Crystal record: AgInS2O8 (C2/m)

This crystal was derived from AgInSe2O8 (C2/m; itself a constructed crystal) by replacing Se by S.

We optimised the atoms and lattice with plane-wave r2SCAN in VASP, keeping the symmetry. For comparison we relaxed it with the hybrid HSE06 (VASP) and PBEsol (GPAW).

Computing times, on virtual CPUs of a shared Intel Xeon server
Method | k-points | One run
r2SCAN (VASP) | 5×5×4 | not given
PBEsol (GPAW) | 5×5×4 | 5.5 min on 2 CPUs
MS2 (GPAW) | 5×5×4 | 9.2 min on 4 CPUs
HSE03 (VASP) | 3×3×2 | not given
HSE06 (VASP) | 3×3×2 | not given
One run is the wall time to compute the 12-atom cell from scratch, at fixed geometry with those k-points, plus any analysis of its bands, orbitals and charges, which differs between methods. Semilocal runs correct the energies, forces and stresses of HSE06 (VASP) for a coarse k-mesh, and a single run's time leaves them out.

The formation energy's elemental references include the S8 molecule. The HSE06 k-mesh is coarse, which can put its gap about 0.05 eV off.

Band gap (eV): r2SCAN gives 2.82, HSE06 gives 4.48, PBEsol gives 2.07
Formation energy (eV/atom): r2SCAN gives −1.459, HSE06 gives −1.435, PBEsol gives −1.326
Volume per atom (Å³): r2SCAN gives 13.48, HSE06 gives 14.41, PBEsol gives 13.72
Bulk modulus (GPa): r2SCAN gives 44, PBEsol gives 37
Harmonic-mean electron mass (m_e): r2SCAN gives 0.489, HSE06 gives 0.504, PBEsol gives 0.487
Shear modulus (GPa): r2SCAN gives 22, PBEsol gives 20

In r2SCAN the gap is indirect; the valence edge is mainly Ag d and O p; the conduction edge is mainly In s and O s.

At 0 K, PBEsol finds no imaginary vibration at the zone centre.

The crystal is monoclinic (C2/m). Its primitive cell in POSCAR format:
AgInS2O8
1.0
4.1063 -2.6683 0.078
4.1063 2.6683 0.078
-0.1255 0 7.382
O S Ag In
8 2 1 1
Direct
0.2521 0.2521 0.4365
0.7479 0.7479 0.5635
0.2749 0.2749 0.1049
0.7251 0.7251 0.8951
0.7597 0.3076 0.7116
0.2403 0.6924 0.2884
0.6924 0.2403 0.2884
0.3076 0.7597 0.7116
0.3591 0.3591 0.2752
0.6409 0.6409 0.7248
0 0 0
0 0 0.5